Relaxed crystal structures

CoO (F-43m), relaxed in PBE+U:
{"group": "F-43m", "cell": {"a": 4.605}, "sites": [["Co", "4a", 0, 0, 0], ["O", "4c", 0.25, 0.25, 0.25]]}

CoMo4O6(OH)2 (C2), relaxed in r2SCAN+U:
{"group": "C2", "cell": {"a": 8.763, "b": 8.531, "c": 6.326, "beta": 133.75}, "sites": [["Co", "2b", 0, 0.75, 0.5], ["Mo", "4c", 0.251, 0.6314, 0.2469], ["Mo", "4c", 0.0098, 0.3743, 0.77], ["O", "4c", 0.7655, 0.3813, 0.7658], ["O", "4c", 0.4971, 0.1246, 0.229], ["O", "4c", 0.7233, 0.8859, 0.7059], ["O", "4c", 0.9863, 0.1309, 0.707], ["H", "4c", 0.8312, 0.9655, 0.7849]]}
